Relaxed point defects in Er2CN3Br (Cmmm)

Each is one defect in a periodic cell, named by the atoms that it adds and removes. Nearby atoms may have rearranged, and its site needn't be the most stable one. Unless it was free, the lattice is the bulk crystal's, which may come from another functional.

C in place of one Br atom (Br9C11Er20N30, charge +2, atomic moments summing to 0.7 μB), loosely relaxed in r2SCAN:
70
Lattice="9.1134 0 3.6808 -4.5567 6.4971 7.3616 -4.5567 -6.4971 7.3616" pbc="T T T"
N 3.16 0.012 1.851
Er 7.222 -0.062 3.31
C -2.239 -3.194 3.69
Er 2.135 -0.042 3.729
Er -1.869 -0.091 4.053
Br 0.075 1.627 5.389
Er 4.638 -1.74 5.544
N 3.402 0.02 5.54
N 6.302 0.123 5.528
C 7.346 0.821 5.528
Er 4.545 1.854 5.522
Br 0.07 -1.661 5.572
N -3.153 -0.012 5.686
N 1.569 -4.202 7.31
C 2.33 -3.242 7.326
N 3.098 -2.275 7.336
N 3.029 2.27 7.334
C 2.275 3.245 7.318
N -1.495 4.231 7.324
N 1.531 4.217 7.297
N -1.528 -4.243 7.351
C -2.289 -3.277 7.406
N 6.143 -2.197 7.385
Er 2.115 -0.002 7.362
N -3.009 2.297 7.399
N 6.028 2.285 7.446
C 6.805 3.236 7.383
C -2.254 3.263 7.362
N -3.049 -2.314 7.455
Er -1.98 0.006 7.5
Er -0.002 4.788 9.149
Er -0.002 -4.771 9.163
Er -4.594 -1.664 9.207
Br 0.019 -1.633 9.191
N -3.177 0.031 9.249
N 3.171 -0.009 9.218
Er -4.55 1.743 9.206
Br 0.033 1.675 9.175
Er 4.57 1.7 9.238
Br 4.573 4.838 9.165
Br -4.412 5.046 9.231
Br 4.594 -4.837 9.317
Er 4.552 -1.715 9.262
N 1.47 -4.204 10.962
C -2.293 -3.262 11.015
C 2.246 -3.252 11.015
N -6.099 -2.302 11.001
N -3.047 -2.297 10.978
Er -1.973 0.011 11.03
Er 2 0.016 11.043
N -6.069 2.321 11.039
N -2.99 2.313 11.036
N 3.036 2.325 11.047
C 2.316 3.312 11.046
N 1.59 4.314 11.044
N -1.534 -4.232 11.064
N 3.014 -2.293 11.07
C -2.221 3.265 11.069
N -1.443 4.223 11.106
Er -4.556 -1.711 12.831
N -5.946 0 12.839
N -3.172 0.003 12.814
Br -0.004 -1.629 12.858
N 3.156 0.043 12.865
Er -4.554 1.706 12.867
Br 0.032 1.681 12.907
Er -1.993 0.006 14.576
Er -7.037 -0.033 14.684
Er 2.021 0.01 14.696
N -3.174 0.002 16.393

Ca in place of one Er atom (Br10C10CaEr19N30, charge -1), loosely relaxed in r2SCAN:
70
Lattice="9.1134 0 3.6808 -4.5567 6.4971 7.3616 -4.5567 -6.4971 7.3616" pbc="T T T"
N 3.189 -0.002 1.949
Er -2.01 0 3.673
Er 2.006 0.001 3.691
Er 7.114 0 3.678
Br -0.005 -1.65 5.535
Er 4.547 -1.693 5.52
N -3.153 0 5.514
N 3.149 0.001 5.543
N 5.962 -0.002 5.516
Br -0.004 1.648 5.533
Er 4.549 1.692 5.518
C 6.825 -3.236 7.343
C 6.825 3.237 7.344
N -1.468 -4.16 7.364
N 1.548 -4.227 7.361
C -2.252 -3.221 7.361
C 2.285 -3.247 7.362
N -3.031 -2.263 7.357
N 3.025 -2.264 7.363
N 6.073 -2.263 7.356
Er -2.015 0.001 7.354
Er 2.007 0 7.369
N -3.031 2.265 7.358
N 3.027 2.264 7.364
N 6.073 2.263 7.356
C -2.252 3.223 7.362
C 2.286 3.247 7.363
N -1.469 4.162 7.365
N 1.549 4.226 7.362
Br -4.583 -4.841 9.232
Er -0.009 -4.811 9.21
Br 4.537 -4.829 9.169
Er -4.552 -1.693 9.195
Er 4.56 -1.706 9.2
Br 0.004 -1.639 9.211
N -3.146 0 9.195
N 3.154 0.001 9.207
Br 0.004 1.64 9.21
Er -4.552 1.696 9.195
Er 4.56 1.706 9.205
Br -4.587 4.842 9.23
Er -0.01 4.812 9.211
Br 4.537 4.828 9.168
N 1.53 -4.227 11.05
C 2.276 -3.252 11.043
N -6.095 -2.291 11.012
N -3.039 -2.258 11.035
N 3.022 -2.276 11.037
Er -2.016 0 11.043
Er 2.005 0.001 11.038
N -6.095 2.292 11.012
N -3.038 2.259 11.036
N 3.022 2.277 11.036
C 2.276 3.253 11.042
N 1.529 4.227 11.049
N -1.536 -4.199 11.07
C -2.287 -3.23 11.053
C -2.287 3.232 11.054
N -1.536 4.202 11.07
N -5.916 0.003 12.776
Er -4.566 -1.684 12.877
Br 0.001 -1.66 12.861
N -3.123 0.002 12.893
N 3.152 0.001 12.859
Er -4.566 1.687 12.874
Br 0.001 1.659 12.861
Ca -7.153 0.001 14.719
Er -1.989 0 14.735
Er 2.017 0.001 14.718
N -3.126 -0.001 16.565

Ca in place of one Er atom (Br10C10CaEr19N30, charge +1), loosely relaxed in r2SCAN:
70
Lattice="9.1134 0 3.6808 -4.5567 6.4971 7.3616 -4.5567 -6.4971 7.3616" pbc="T T T"
N 3.143 -0.011 1.85
C -2.292 -3.222 3.709
Er -2.012 0.009 3.7
Er 1.998 0.01 3.688
Er 7.095 0.011 3.714
C -2.308 3.23 3.741
Br 0.033 -1.66 5.466
Er 4.539 -1.698 5.538
N -3.177 0.008 5.491
N 3.143 -0.002 5.506
N 5.952 -0.008 5.544
Br 0.022 1.664 5.489
Er 4.551 1.694 5.532
N -1.464 -4.27 7.331
C -2.207 -3.29 7.317
N -2.958 -2.325 7.313
Er 1.953 0.004 7.333
N -1.469 4.262 7.324
N 1.561 -4.231 7.407
C 2.294 -3.245 7.388
N 3.028 -2.261 7.367
N 6.061 -2.263 7.387
Er -2.381 -0.014 7.416
N -2.987 2.336 7.419
N 3.028 2.273 7.357
N 6.056 2.256 7.379
C -2.221 3.296 7.365
C 2.293 3.256 7.375
N 1.56 4.242 7.393
N -4.337 0.029 8.434
N 3.14 0.013 9.144
Br -4.553 -4.959 9.181
Er -0.009 -4.794 9.207
Br 4.581 -4.841 9.218
Ca -4.584 -2.128 9.204
Er 4.531 -1.703 9.221
Br -0.058 -1.623 9.184
Br -0.031 1.632 9.207
Er 4.537 1.71 9.218
Er -4.6 2.047 9.188
Er 0.002 4.794 9.205
Br 4.577 4.845 9.226
Br -4.562 4.895 9.175
N -5.521 0.031 9.289
N -2.947 2.117 10.929
N -1.553 -4.184 11.044
C 2.216 -3.254 11.021
C -2.216 -3.156 11.029
N 2.948 -2.271 10.994
N -2.889 -2.116 11.023
Er 2.217 -0.01 11.032
C -2.246 3.145 10.983
N -1.563 4.152 11.039
N 1.493 -4.245 11.057
N -6.114 -2.299 11.136
N -6.08 2.313 11.056
N 2.992 2.292 11.069
C 2.232 3.262 11.055
N 1.49 4.232 11.055
Er -1.832 -0.008 11.311
Er -4.472 -1.715 12.883
Br 0.106 -1.639 12.904
N -5.85 0.014 12.863
Br 0.102 1.643 12.901
Er -4.477 1.726 12.901
N -3.048 0.021 12.965
Er -7.048 0.012 14.692
Er 2.234 -0.011 14.678
Er -1.955 0.008 14.861
N -3.161 -0.001 16.609
